Relaxed crystal structures

YMoFe11 (Imm2), relaxed in r2SCAN:
{"group": "Imm2", "cell": {"a": 4.806, "b": 8.468, "c": 8.549}, "sites": [["Y", "2a", 0, 0, 0], ["Mo", "2a", 0, 0, 0.3712], ["Fe", "2a", 0, 0, 0.6486], ["Fe", "2b", 0, 0.5, 0.2748], ["Fe", "2b", 0, 0.5, 0.7366], ["Fe", "4d", 0, 0.2889, 0.5094], ["Fe", "4d", 0, 0.3559, 0.0093], ["Fe", "8e", 0.2485, 0.2485, 0.7562]]}

SmMoFe11 (Imm2), relaxed in r2SCAN:
{"group": "Imm2", "cell": {"a": 4.807, "b": 8.521, "c": 8.596}, "sites": [["Sm", "2a", 0, 0, 0], ["Mo", "2a", 0, 0, 0.3708], ["Fe", "2a", 0, 0, 0.6479], ["Fe", "2b", 0, 0.5, 0.2714], ["Fe", "2b", 0, 0.5, 0.7393], ["Fe", "4d", 0, 0.2856, 0.5093], ["Fe", "4d", 0, 0.3566, 0.0089], ["Fe", "8e", 0.2484, 0.2486, 0.7558]]}

YReFe11 (Imm2), relaxed in r2SCAN:
{"group": "Imm2", "cell": {"a": 4.776, "b": 8.462, "c": 8.567}, "sites": [["Y", "2a", 0, 0, 0], ["Re", "2a", 0, 0, 0.3644], ["Fe", "2a", 0, 0, 0.6459], ["Fe", "2b", 0, 0.5, 0.2745], ["Fe", "2b", 0, 0.5, 0.737], ["Fe", "4d", 0, 0.2832, 0.5076], ["Fe", "4d", 0, 0.3572, 0.0075], ["Fe", "8e", 0.249, 0.2494, 0.7548]]}

YVFe11 (Imm2), relaxed in r2SCAN:
{"group": "Imm2", "cell": {"a": 4.804, "b": 8.451, "c": 8.524}, "sites": [["Y", "2a", 0, 0, 0], ["V", "2a", 0, 0, 0.3712], ["Fe", "2a", 0, 0, 0.645], ["Fe", "2b", 0, 0.5, 0.2743], ["Fe", "2b", 0, 0.5, 0.7352], ["Fe", "4d", 0, 0.288, 0.5081], ["Fe", "4d", 0, 0.3561, 0.0082], ["Fe", "8e", 0.2513, 0.2511, 0.2555]]}

ZrFe2 (P63/mmc), relaxed in r2SCAN:
{"group": "P6_3/mmc", "cell": {"a": 5.036, "c": 8.194}, "sites": [["Zr", "4f", "1/3", "2/3", 0.061], ["Fe", "6h", 0.8329, 0.6658, 0.25], ["Fe", "2a", 0, 0, 0]]}

Mg3Fe20B6 (Fm-3m), relaxed in r2SCAN:
{"group": "Fm-3m", "cell": {"a": 10.788}, "sites": [["Mg", "4a", 0, 0, 0], ["Mg", "8c", 0.25, 0.25, 0.25], ["Fe", "32f", 0.3865, 0.3865, 0.3865], ["Fe", "48h", 0, 0.173, 0.173], ["B", "24e", 0.272, 0, 0]]}
